Relaxed structures from a DFT study of these cases:
- the reaction Hf* + F* + CH3COOH(g) → Hf(CH3COO)* + HF(g) at a top Hf atom (originally bonded to already come out onto the surface, 6.3 Å from its site, and has 6 F) on fluorinated monoclinic HfO2(-111), with 18.3 F per nm²
- the reaction Hf(CH3COO)* + 3 F* → Hf vacancy + HfF3(CH3COO)(g) at a top Hf atom (originally bonded to already come out onto the surface, 6.3 Å from its site, and has 6 F) on fluorinated monoclinic HfO2(-111), with 18.3 F per nm²
- the reaction Hf* + 4 F* → Hf vacancy + HfF4(g) at a top Hf atom (originally bonded to already come out onto the surface, 6.3 Å from its site, and has 6 F) on fluorinated monoclinic HfO2(-111), with 18.3 F per nm²
- the reaction Hf* + 4 F* + CH3COOH(g) → Hf vacancy + HfF3(CH3COO)(g) + HF(g) at a top Hf atom (originally bonded to already come out onto the surface, 6.3 Å from its site, and has 6 F) on fluorinated monoclinic HfO2(-111), with 18.3 F per nm²
- a top Hf atom (originally bonded to already come out onto the surface, 6.3 Å from its site, and has 6 F) carrying 1 CH3COO (the surface has 1 F fewer) on fluorinated monoclinic HfO2(-111), with 18.3 F per nm²

They can include metastable forms and reference structures, such as a clean host or a free molecule. Learned potentials proposed many of the starting structures, and made any amorphous part.

A slab (C2F47H3Hf36O50), relaxed in r2SCAN+rVV10 with the first 48 atoms held:
138
Lattice="11.8704 0 0 -4.9449 11.0328 0 0 0 30" pbc="T T F"
F 9.338 1.95 6.002
F 3.736 5.632 6
F -1.868 9.308 6
F 6.496 1.331 6.55
F 0.893 5.012 6.549
F 7.156 8.689 6.55
F 2.478 2.904 6.79
F 8.741 6.584 6.793
F 3.136 10.257 6.793
F -0.059 2.375 6.91
F 6.208 6.051 6.912
F 0.603 9.726 6.913
F 7.902 3.656 7.112
F 2.297 7.333 7.113
F -3.308 11.009 7.113
F 10.588 0.273 7.436
F 4.982 3.952 7.436
F -0.624 7.63 7.437
O 4.238 0.622 7.831
Hf 9.644 2.478 7.787
O -1.368 4.301 7.831
Hf 4.039 6.155 7.787
O 4.898 7.978 7.832
Hf -1.566 9.832 7.787
Hf 6.326 0.195 8.047
Hf 0.721 3.875 8.045
Hf 6.986 7.552 8.046
Hf 3.796 2.488 8.232
Hf -1.809 6.166 8.234
Hf 4.457 9.844 8.233
F 8.348 0.873 8.5
F 2.743 4.551 8.499
F -2.862 8.229 8.502
Hf 0.484 0.349 8.714
Hf 6.749 4.027 8.713
Hf 1.143 7.705 8.713
F 1.806 2.053 8.871
O 5.873 2.157 8.941
F 8.072 5.729 8.873
O 0.267 5.835 8.941
F 2.467 9.407 8.875
O 6.533 9.512 8.942
O -0.677 2.062 9.205
O 5.588 5.74 9.205
O -0.017 9.419 9.206
O 8.494 3.226 9.455
O 2.889 6.904 9.455
O -2.716 10.583 9.456
O 3.785 2.91 10.194
O -1.785 6.567 10.167
O 4.482 10.302 10.157
O 6.587 0.218 10.47
O 0.998 3.852 10.52
O 7.273 7.555 10.463
O 0.21 0.261 10.8
O 6.479 3.937 10.818
O 0.873 7.609 10.821
Hf 5.461 1.996 11.114
Hf -0.073 5.651 11.114
Hf 6.158 9.324 11.086
Hf -0.292 2.301 11.249
O 4.874 7.776 11.186
O 4.197 0.424 11.269
O -1.38 4.083 11.348
Hf 5.97 5.997 11.284
Hf 0.372 9.68 11.308
Hf 8.528 3.501 11.517
O 4.034 5.357 11.534
Hf 2.932 7.147 11.519
O -1.571 9.042 11.536
Hf -2.678 10.823 11.498
O 9.628 1.703 11.588
Hf 8.344 0.11 11.683
Hf -2.852 7.477 11.688
Hf 2.761 3.798 11.815
O 8.036 5.543 11.982
O 2.405 9.241 11.963
O 1.724 1.818 12.067
O 7.218 1.906 12.316
O 1.672 5.584 12.326
O -3.971 9.262 12.303
O -1.17 6.541 12.614
O 5.098 10.212 12.615
O 4.452 2.865 12.712
O 5.986 6.277 13.336
F -0.294 2.405 13.352
O 0.455 10.013 13.371
O 3.449 7.59 13.511
O -2.266 10.965 13.607
O 8.59 3.669 13.661
O -3.221 7.313 13.81
O 8.018 0.002 13.859
O 2.272 3.555 13.961
F 0.839 7.434 13.966
Hf 7.7 5.488 14.091
Hf 2.182 9.104 14.086
Hf 1.454 1.559 14.153
F -0.096 4.937 14.259
O -4.745 11.009 14.287
Hf 7.758 2.008 14.453
F 6.331 3.762 14.456
F 6.151 8.676 14.537
F 5.618 1.352 14.633
Hf -1.185 6.816 14.583
Hf -3.537 9.285 14.592
Hf 5.16 10.689 14.579
Hf 4.31 3.321 14.753
O 3.883 5.251 14.83
Hf 1.77 5.475 14.91
O -1.453 8.755 14.941
Hf 4.795 7.033 15.027
O 9.608 1.519 15.141
Hf -0.678 10.629 15.094
F 3.218 1.663 15.321
F 3.901 9.259 15.411
F 9.319 5.586 15.452
F 6.585 5.988 15.703
F 2.588 7.187 15.745
F 1.138 9.625 15.738
F 0.504 2.09 15.91
F -2.725 10.635 15.96
F 0.154 6.465 16.074
F 7.955 8.369 16.218
O 7.326 2.256 16.437
F 1.83 4.414 16.464
F 4.776 3.301 16.602
F 5.804 10.817 16.585
F 4.599 0.148 16.895
F 4.907 7.395 16.884
F -1.513 3.722 16.993
Hf 10.663 1.856 17.078
C 7.621 1.936 17.64
O 8.791 1.567 17.944
H 5.782 1.285 18.389
H 6.09 2.978 18.626
F -0.246 1.606 18.677
C 6.565 1.997 18.668
H 6.965 1.779 19.652

A slab (C2F47H3Hf36O50), relaxed in r2SCAN+rVV10 with the first 48 atoms held:
138
Lattice="11.8704 0 0 -4.9449 11.0328 0 0 0 30" pbc="T T F"
F 9.338 1.95 6.002
F 3.736 5.632 6
F -1.868 9.308 6
F 6.496 1.331 6.55
F 0.893 5.012 6.549
F 7.156 8.689 6.55
F 2.478 2.904 6.79
F 8.741 6.584 6.793
F 3.136 10.257 6.793
F -0.059 2.375 6.91
F 6.208 6.051 6.912
F 0.603 9.726 6.913
F 7.902 3.656 7.112
F 2.297 7.333 7.113
F -3.308 11.009 7.113
F 10.588 0.273 7.436
F 4.982 3.952 7.436
F -0.624 7.63 7.437
O 4.238 0.622 7.831
Hf 9.644 2.478 7.787
O -1.368 4.301 7.831
Hf 4.039 6.155 7.787
O 4.898 7.978 7.832
Hf -1.566 9.832 7.787
Hf 6.326 0.195 8.047
Hf 0.721 3.875 8.045
Hf 6.986 7.552 8.046
Hf 3.796 2.488 8.232
Hf -1.809 6.166 8.234
Hf 4.457 9.844 8.233
F 8.348 0.873 8.5
F 2.743 4.551 8.499
F -2.862 8.229 8.502
Hf 0.484 0.349 8.714
Hf 6.749 4.027 8.713
Hf 1.143 7.705 8.713
F 1.806 2.053 8.871
O 5.873 2.157 8.941
F 8.072 5.729 8.873
O 0.267 5.835 8.941
F 2.467 9.407 8.875
O 6.533 9.512 8.942
O -0.677 2.062 9.205
O 5.588 5.74 9.205
O -0.017 9.419 9.206
O 8.494 3.226 9.455
O 2.889 6.904 9.455
O -2.716 10.583 9.456
O 3.798 2.903 10.173
O -1.81 6.59 10.171
O 4.482 10.29 10.186
O 6.609 0.196 10.477
O 0.97 3.809 10.457
O 7.281 7.576 10.512
O 0.224 0.261 10.814
O 6.486 3.934 10.809
O 0.857 7.642 10.807
Hf 5.511 1.963 11.049
Hf -0.102 5.64 11.079
Hf 6.142 9.331 11.127
Hf -0.29 2.293 11.247
O 4.879 7.768 11.223
O 4.204 0.427 11.26
O -1.392 4.075 11.298
Hf 5.97 5.994 11.285
Hf 0.373 9.675 11.314
Hf 8.533 3.497 11.522
O 4.051 5.341 11.53
Hf 2.907 7.125 11.504
Hf -2.667 10.838 11.51
O 9.644 1.691 11.598
O -1.57 9.046 11.576
Hf 2.726 3.828 11.745
Hf -2.854 7.472 11.745
Hf 8.371 0.109 11.753
O 8.003 5.547 12.026
O 2.416 9.223 11.996
O 1.767 1.833 12.085
O 1.653 5.581 12.103
O 7.221 1.896 12.307
O -3.957 9.288 12.366
O 4.492 2.856 12.618
O -1.18 6.499 12.632
O 5.092 10.183 12.701
F -0.193 2.604 13.318
O 5.909 6.198 13.373
O 0.469 10.07 13.384
O 3.39 7.419 13.515
O 8.716 3.66 13.618
O -2.262 10.959 13.653
O 8.047 0.007 13.95
O 2.452 3.672 13.885
O -3.216 7.332 13.882
F 0.787 7.543 14.003
Hf 7.694 5.386 14.13
Hf 2.193 9.078 14.066
O 0.2 0.13 14.23
Hf 1.471 1.68 14.17
F 0.117 5.02 14.276
Hf 7.757 2.097 14.489
Hf 4.53 3.25 14.507
O 6.43 3.753 14.506
F 6.261 8.638 14.482
Hf -1.109 6.795 14.59
Hf -3.549 9.344 14.564
F 5.675 1.362 14.74
Hf 5.19 10.671 14.711
F 9.819 1.628 14.757
Hf 4.744 6.879 14.943
O -1.488 8.74 15.022
Hf -0.668 10.585 15.104
F 3.971 8.999 15.241
F 3.35 1.744 15.319
O 3.995 5.034 15.28
F -2.466 5.506 15.428
Hf 1.799 5.049 15.488
F 0.951 2.901 15.702
F 6.648 6.094 15.731
F 1.163 9.573 15.742
F 2.604 6.937 15.822
F -2.762 10.665 15.977
F 0.153 6.323 16.197
F 6.426 10.239 16.334
F 7.735 2.431 16.365
F 7.955 8.35 16.449
O 8.995 0.009 16.576
F 5.16 7.638 16.818
F 4.612 0.124 16.899
F 2.06 4.54 17.268
C 3.966 10.659 17.772
Hf 6.553 8.842 17.929
H 1.89 10.849 18.113
O 4.803 9.859 18.327
C 7.771 0.122 18.589
H 7.778 1.213 18.568
F -4.203 10.021 18.888
F 6.667 7.354 19.09
H 2.875 10.783 19.607

A slab (C2F47H3Hf36O50), relaxed in r2SCAN+rVV10 with the first 48 atoms held:
138
Lattice="11.8704 0 0 -4.9449 11.0328 0 0 0 30" pbc="T T F"
F 9.338 1.95 6.002
F 3.736 5.632 6
F -1.868 9.308 6
F 6.496 1.331 6.55
F 0.893 5.012 6.549
F 7.156 8.689 6.55
F 2.478 2.904 6.79
F 8.741 6.584 6.793
F 3.136 10.257 6.793
F -0.059 2.375 6.91
F 6.208 6.051 6.912
F 0.603 9.726 6.913
F 7.902 3.656 7.112
F 2.297 7.333 7.113
F -3.308 11.009 7.113
F 10.588 0.273 7.436
F 4.982 3.952 7.436
F -0.624 7.63 7.437
O 4.238 0.622 7.831
Hf 9.644 2.478 7.787
O -1.368 4.301 7.831
Hf 4.039 6.155 7.787
O 4.898 7.978 7.832
Hf -1.566 9.832 7.787
Hf 6.326 0.195 8.047
Hf 0.721 3.875 8.045
Hf 6.986 7.552 8.046
Hf 3.796 2.488 8.232
Hf -1.809 6.166 8.234
Hf 4.457 9.844 8.233
F 8.348 0.873 8.5
F 2.743 4.551 8.499
F -2.862 8.229 8.502
Hf 0.484 0.349 8.714
Hf 6.749 4.027 8.713
Hf 1.143 7.705 8.713
F 1.806 2.053 8.871
O 5.873 2.157 8.941
F 8.072 5.729 8.873
O 0.267 5.835 8.941
F 2.467 9.407 8.875
O 6.533 9.512 8.942
O -0.677 2.062 9.205
O 5.588 5.74 9.205
O -0.017 9.419 9.206
O 8.494 3.226 9.455
O 2.889 6.904 9.455
O -2.716 10.583 9.456
O 3.784 2.896 10.175
O -1.811 6.578 10.19
O 4.481 10.265 10.177
O 6.6 0.188 10.454
O 0.959 3.822 10.475
O 7.293 7.563 10.531
O 0.228 0.262 10.806
O 6.486 3.929 10.807
O 0.853 7.639 10.813
Hf 5.503 1.964 11.043
Hf -0.118 5.659 11.135
Hf 6.164 9.316 11.097
Hf -0.301 2.299 11.242
O 4.202 0.435 11.261
O -1.395 4.071 11.343
Hf 5.971 5.985 11.3
O 4.893 7.767 11.255
Hf 0.372 9.668 11.313
Hf 8.526 3.477 11.521
O 4.039 5.348 11.501
Hf 2.914 7.126 11.506
Hf -2.661 10.856 11.493
O 9.624 1.678 11.554
O -1.582 9.056 11.577
Hf 8.357 0.092 11.724
Hf 2.719 3.837 11.752
Hf -2.822 7.442 11.787
O 8.002 5.527 12.045
O 2.427 9.21 11.987
O 1.725 1.853 12.094
O 1.659 5.595 12.13
O 7.196 1.853 12.297
O -3.952 9.302 12.363
O 4.519 2.914 12.613
O 5.152 10.241 12.648
O -1.183 6.509 12.71
F -0.288 2.454 13.356
O 5.865 6.085 13.393
O 0.483 10.057 13.353
O 3.413 7.459 13.544
O 2.672 0.007 13.63
O 8.654 3.566 13.591
O 2.431 3.652 13.887
O -3.265 7.293 13.926
O 3.123 11.001 13.91
Hf 7.679 5.335 14.135
F 0.787 7.496 14.114
Hf 2.151 9.049 14.075
Hf 1.442 1.687 14.191
F 0.121 5.018 14.328
F 6.055 8.605 14.397
O 0.21 0.057 14.467
Hf 7.715 2.015 14.471
Hf 4.536 3.258 14.512
Hf -3.442 9.35 14.45
F 5.608 1.317 14.585
Hf 5.181 10.58 14.633
O 6.461 3.689 14.715
Hf -1.146 6.78 14.776
O -1.444 8.795 14.815
F 9.749 1.508 14.958
Hf 4.741 6.892 14.985
Hf -0.647 10.64 15.104
F 9.463 5.226 15.239
F 3.342 1.786 15.342
O 4.003 5.025 15.276
F 3.82 9.118 15.377
Hf 1.82 5.028 15.515
F 0.934 2.9 15.72
F 6.677 6.146 15.73
F 1.115 9.579 15.741
F 2.662 6.915 15.866
F -2.614 10.626 15.977
F 7.624 8.771 16.174
F 0.247 6.261 16.286
F 7.586 1.755 16.356
O -2.251 7.181 16.719
F 5.615 10.248 16.661
F 4.656 0.192 16.887
F 5.177 7.654 16.866
F 2.142 4.467 17.273
C -2.459 7.581 17.877
Hf 6.579 8.853 17.994
H -0.4 7.567 18.443
O 8.209 7.687 18.359
H -1.267 9.093 18.699
F -4.517 10.431 18.679
C -1.341 8.002 18.769
F 5.501 8.362 19.463
H -1.559 7.756 19.806
